Relaxed structures from a DFT study of one Ni atom on free-standing monolayer 1H-MoS2 with two S vacancies, one in each face and as close as they can be

They can include metastable forms and reference structures, such as a clean host or a free molecule. Learned potentials proposed many of the starting structures, and made any amorphous part.

A slab (Mo27NiS52, net moment 2 μB), relaxed in r2SCAN+rVV10:
80
Lattice="14.2758 8.2421 0 -14.2758 8.2421 0 0 0 17" pbc="T T F"
S -1.545 2.691 6.833
S 1.542 2.691 6.833
S -4.749 2.764 6.843
S 4.746 2.764 6.843
S -9.541 5.531 6.848
S -6.349 5.519 6.845
S -3.165 5.495 6.844
S -0.001 5.491 6.848
S 3.162 5.495 6.844
S 6.347 5.519 6.845
S 9.538 5.531 6.848
S -11.194 8.268 6.832
S -7.956 8.269 6.844
S -4.76 8.265 6.847
S -1.587 8.261 6.845
S 1.584 8.261 6.845
S 4.757 8.265 6.847
S 7.953 8.269 6.844
S 11.191 8.268 6.832
S -6.343 11.015 6.845
S -3.159 11.031 6.843
S -0.001 11.025 6.842
S 3.157 11.031 6.843
S 6.341 11.015 6.845
S -1.541 13.836 6.831
S 1.539 13.836 6.831
Mo -1.488 0.881 8.391
Mo 1.486 0.881 8.391
Mo -0.001 3.637 8.399
Mo -6.343 3.684 8.398
Mo -3.155 3.654 8.396
Mo 3.153 3.654 8.396
Mo 6.34 3.684 8.398
Mo -7.945 6.438 8.398
Mo -4.755 6.425 8.399
Mo -1.585 6.42 8.399
Mo 1.583 6.42 8.399
Mo 4.752 6.425 8.399
Mo 7.943 6.438 8.398
Mo -11.147 6.458 8.398
Mo 11.144 6.458 8.398
Mo -9.555 9.181 8.396
Mo -6.356 9.181 8.398
Mo -3.169 9.189 8.398
Mo -0.001 9.184 8.398
Mo 3.167 9.189 8.398
Mo 6.353 9.181 8.398
Mo 9.553 9.181 8.396
Mo -4.749 11.937 8.398
Mo 4.747 11.937 8.398
Mo -1.569 11.96 8.395
Mo 1.567 11.96 8.395
Mo -0.001 14.79 8.389
S -4.749 2.764 9.949
S 4.746 2.764 9.949
S -9.541 5.531 9.949
S 9.539 5.531 9.949
S -4.76 8.265 9.95
S 4.757 8.265 9.95
S -0.001 11.025 9.948
S -1.549 2.674 9.952
S 1.547 2.674 9.952
S -6.35 5.519 9.952
S -3.166 5.493 9.951
S -0.001 5.491 9.95
S 3.163 5.493 9.951
S 6.347 5.519 9.952
S -11.206 8.28 9.952
S -7.957 8.27 9.951
S -1.587 8.261 9.952
S 1.584 8.261 9.952
S 7.955 8.27 9.951
S 11.204 8.28 9.952
S -6.343 11.015 9.952
S -3.157 11.032 9.951
S 3.154 11.032 9.951
S 6.341 11.015 9.952
S -1.523 13.841 9.951
S 1.521 13.841 9.951
Ni -0.001 0.018 10.169
